Relaxed structures: Fd-3m La2Zr2O7(110) on F-43m HoNiSb(110)

1 cell of La2Zr2O7(110) on 3 of HoNiSb(110), with [1-10] along [1-1-2]; the film is strained by +0.8% and +0.8% in the plane and −0.4% along its normal. The learned potential PET-MAD placed the film on the substrate, for up to three pairs of terminations. DFT then relaxed up to 6 Å on each side of the interface, with the rest of the substrate held and the rest of the film rigid, and the same atoms of each slab alone.

The interface (30 Ho, 20 La, 30 Ni, 70 O, 30 Sb and 20 Zr atoms), relaxed in r2SCAN+rVV10:
200
Lattice="4.4356 6.2729 0 -8.8712 6.2729 0 0 0 56" pbc="T T F"
Sb -6.654 6.335 7.12
Sb -2.218 6.335 7.12
Sb 2.218 6.336 7.12
Ho -2.221 3.187 7.176
Ho 2.215 3.186 7.176
Ho -2.221 9.46 7.176
Ni -0.004 1.501 7.371
Ni -4.439 7.774 7.371
Ni -0.004 7.774 7.371
Sb -4.438 3.149 9.416
Sb -0.002 3.149 9.416
Ni -2.218 4.68 9.434
Ni 2.217 4.68 9.434
Ho -4.435 6.272 9.44
Ho 0 6.272 9.44
Ho 4.436 6.272 9.44
Sb -4.438 9.422 9.416
Ni -2.218 10.953 9.434
Ni 0 1.568 11.675
Ho -2.218 3.136 11.675
Ho 2.218 3.136 11.675
Sb -6.653 6.273 11.675
Sb -2.218 6.273 11.675
Sb 2.218 6.273 11.675
Ni -4.436 7.841 11.675
Ni 0 7.841 11.675
Ho -2.218 9.409 11.675
Ho 0 0 13.892
Sb -4.436 3.136 13.892
Sb 0 3.136 13.892
Ni -6.653 4.705 13.892
Ni -2.218 4.705 13.892
Ni 2.218 4.705 13.892
Ho -4.436 6.273 13.892
Ho 0 6.273 13.892
Sb -4.436 9.409 13.892
Ni 0 1.568 16.11
Ho -2.218 3.136 16.11
Ho 2.218 3.137 16.11
Sb -6.653 6.273 16.11
Sb -2.218 6.273 16.11
Sb 2.218 6.273 16.11
Ni -4.436 7.841 16.11
Ni 0 7.841 16.11
Ho -2.218 9.409 16.11
Ho 0 0 18.328
Sb -4.436 3.136 18.328
Sb 0 3.136 18.328
Ni -6.653 4.705 18.328
Ni -2.218 4.705 18.328
Ni 2.218 4.705 18.328
Ho -4.436 6.273 18.328
Ho 0 6.273 18.328
Sb -4.436 9.409 18.328
Ni 0 1.568 20.546
Ho -2.218 3.136 20.546
Ho 2.218 3.137 20.546
Sb -6.653 6.273 20.546
Sb -2.218 6.273 20.546
Sb 2.218 6.273 20.546
Ni -4.436 7.841 20.546
Ni 0 7.841 20.546
Ho -2.218 9.409 20.546
Ni -2.233 4.713 22.744
Ni 2.223 4.72 22.736
Ho -8.857 6.276 22.744
Sb 0.006 3.141 22.75
Ni -6.649 4.704 22.78
Ho -4.443 6.28 22.795
Ho -0.013 6.276 22.763
Sb -4.409 9.413 22.755
Sb -0.034 9.414 22.766
Ni -0.002 1.574 24.901
Ho -2.285 3.131 24.937
Sb 2.23 6.267 24.91
Sb -6.699 6.324 25.046
Sb -2.214 6.32 25.032
Ni -4.421 7.796 25.009
Ni -0.015 7.79 24.976
Ho -6.561 9.431 24.952
Ho -2.233 9.445 25.063
Sb 0.028 3.298 26.87
Ni -2.267 4.692 27.02
Ni -2.25 10.984 27.076
Ni 2.211 4.673 27.186
Ho -4.455 6.335 27.216
Ho -0.103 0.189 27.364
Sb -4.446 3.263 27.354
Ho -0.011 6.411 27.364
Sb -4.48 9.509 27.458
O 2.121 6.513 27.918
O -0.158 0.721 29.553
La -0.453 3.406 29.816
Zr 2.224 6.545 29.88
O 0.146 6.003 29.958
O -2.413 2.173 30.353
O -1.993 4.685 31.315
La -5.419 9.354 31.326
O 1.058 2.675 31.522
La -7.771 6.42 31.531
O 2.836 5.658 31.615
Zr -1.067 6.5 31.635
O -5.376 6.999 31.562
O -0.736 8.507 31.601
O -3.472 10.427 31.665
Zr -3.43 3.264 31.76
O 0.142 5.897 33.082
O -2.481 6.99 33.086
O -2.44 2.301 33.194
O -4.37 4.367 33.186
Zr -4.537 6.484 33.386
La -2.302 9.589 33.396
Zr 2.229 6.393 33.495
La 0.142 3.244 33.557
O -0.241 0.701 33.758
O -6.507 5.963 33.843
O -4.719 8.536 33.76
O 2.27 4.435 33.987
O 1.464 2.232 35.368
La -3.371 3.296 35.37
O -1.157 4.085 35.37
O -3.766 5.917 35.37
Zr -7.807 6.432 35.37
La -1.154 6.431 35.37
O 1.457 6.945 35.369
O -1.149 8.779 35.37
Zr -5.588 9.569 35.37
O -3.767 10.631 35.374
O -0.24 0.676 36.944
O 2.366 4.352 36.944
O -6.503 5.917 36.942
O -4.675 8.513 36.946
La -0.044 3.295 37.268
Zr -4.481 6.434 37.269
Zr 2.173 6.432 37.269
La -2.261 9.569 37.269
O -2.458 2.239 37.594
O -4.281 4.356 37.596
O 0.15 5.916 37.595
O -2.457 6.95 37.596
O 1.069 2.506 39.168
Zr -3.371 3.296 39.168
O -1.55 4.358 39.172
O 2.887 5.917 39.169
La -7.808 6.431 39.168
Zr -1.154 6.432 39.168
O -5.196 6.945 39.167
O -0.754 8.505 39.166
La -5.589 9.569 39.168
O -3.375 10.358 39.168
O -2.457 2.24 40.744
O -4.287 4.352 40.742
O 0.151 5.917 40.74
O -2.458 6.949 40.742
La -0.044 3.296 41.067
Zr -4.48 6.432 41.067
Zr 2.173 6.434 41.067
La -2.262 9.568 41.066
O -0.24 0.677 41.394
O 2.372 4.356 41.394
O -6.504 5.916 41.393
O -4.676 8.512 41.392
O 1.464 2.232 42.964
La -3.371 3.296 42.966
O -1.157 4.085 42.966
O -3.766 5.917 42.967
Zr -7.807 6.432 42.966
La -1.154 6.431 42.966
O 1.457 6.945 42.965
O -1.149 8.779 42.966
Zr -5.588 9.569 42.966
O -3.767 10.631 42.97
O -0.237 0.704 44.519
O 2.337 4.345 44.521
O -6.495 5.922 44.495
O -4.672 8.502 44.497
La 0.048 3.226 44.771
Zr 2.247 6.382 44.767
Zr -4.553 6.481 45.004
La -2.253 9.566 45.025
O -2.409 2.228 45.132
O 0.175 5.887 45.129
O -4.282 4.391 45.336
O -2.489 6.926 45.33
Zr -3.281 3.12 46.658
O 2.89 5.931 46.677
Zr -0.96 6.407 46.653
O -0.644 8.426 46.699
O -3.505 10.448 46.681
O 0.885 2.638 46.793
La -7.8 6.451 46.828
O -5.465 7.13 46.761
La -5.604 9.555 46.819
O -1.631 4.42 46.894
O -2.504 2.175 48.278
O 0.19 5.986 48.275
Zr 2.324 6.333 48.502
La -0.17 3.414 48.588
O -0.217 0.796 48.824
O 2.242 4.292 48.817

The strained slab of Fd-3m La2Zr2O7(110) alone (20 La, 70 O and 20 Zr atoms), relaxed in r2SCAN+rVV10:
110
Lattice="4.4356 6.2729 0 -8.8712 6.2729 0 0 0 33.6" pbc="T T F"
O -0.224 0.83 7.152
O 2.212 4.322 7.158
La -0.133 3.452 7.378
Zr 2.333 6.366 7.461
O -2.515 2.201 7.69
O 0.179 6.017 7.685
O -1.63 4.452 9.066
La -7.791 6.478 9.145
O 0.916 2.651 9.181
O -5.452 7.151 9.205
La -5.593 9.577 9.161
Zr -3.283 3.157 9.304
O 2.89 5.958 9.285
Zr -0.966 6.446 9.309
O -0.651 8.463 9.271
O -3.488 10.467 9.253
O -4.284 4.422 10.636
O -2.489 6.96 10.642
O -2.4 2.265 10.828
O 0.174 5.907 10.829
Zr -4.544 6.507 10.967
La -2.258 9.603 10.953
La 0.037 3.269 11.184
Zr 2.246 6.415 11.196
O -0.238 0.725 11.445
O 2.346 4.38 11.444
O -6.501 5.944 11.46
O -4.664 8.543 11.456
O 1.464 2.264 13.001
La -3.371 3.328 13.002
O -1.156 4.117 13.003
O -3.765 5.949 13.003
Zr -7.807 6.464 13.002
La -1.153 6.464 13.002
O 1.458 6.977 13.002
O -1.148 8.811 13.002
Zr -5.588 9.601 13.003
O -3.767 10.663 13.006
O -0.239 0.708 14.576
O 2.367 4.385 14.576
O -6.502 5.949 14.574
O -4.674 8.545 14.578
La -0.043 3.327 14.9
Zr -4.48 6.466 14.901
Zr 2.174 6.464 14.901
La -2.261 9.601 14.901
O -2.457 2.271 15.226
O -4.281 4.388 15.228
O 0.151 5.948 15.227
O -2.457 6.982 15.228
O 1.07 2.538 16.8
Zr -3.37 3.328 16.801
O -1.549 4.39 16.804
O 2.888 5.949 16.801
La -7.807 6.464 16.8
Zr -1.153 6.464 16.8
O -5.195 6.977 16.799
O -0.753 8.537 16.799
La -5.589 9.601 16.8
O -3.374 10.39 16.801
O -2.456 2.272 18.376
O -4.286 4.385 18.374
O 0.152 5.949 18.372
O -2.457 6.981 18.374
La -0.043 3.328 18.7
Zr -4.479 6.464 18.699
Zr 2.173 6.466 18.699
La -2.261 9.6 18.698
O -0.239 0.709 19.026
O 2.373 4.388 19.026
O -6.503 5.948 19.025
O -4.675 8.544 19.024
O 1.464 2.264 20.597
La -3.371 3.328 20.598
O -1.156 4.117 20.599
O -3.765 5.949 20.599
Zr -7.807 6.464 20.598
La -1.153 6.464 20.598
O 1.458 6.977 20.598
O -1.148 8.811 20.598
Zr -5.588 9.601 20.599
O -3.767 10.663 20.602
O -6.494 5.955 22.127
O -4.672 8.534 22.129
O -0.236 0.736 22.152
O 2.338 4.377 22.153
La 0.049 3.258 22.403
Zr 2.248 6.414 22.4
Zr -4.553 6.513 22.636
La -2.252 9.598 22.657
O -2.408 2.261 22.765
O 0.176 5.919 22.761
O -4.281 4.424 22.968
O -2.488 6.958 22.962
Zr -3.28 3.152 24.291
O 2.891 5.964 24.309
Zr -0.96 6.44 24.285
O -0.643 8.458 24.331
O -3.504 10.48 24.313
O 0.886 2.67 24.426
O -5.464 7.162 24.393
O -1.63 4.452 24.526
La -7.799 6.484 24.461
La -5.603 9.588 24.451
O -2.503 2.207 25.91
O 0.191 6.018 25.907
Zr 2.325 6.365 26.135
La -0.169 3.446 26.22
O 2.243 4.325 26.449
O -0.216 0.828 26.457
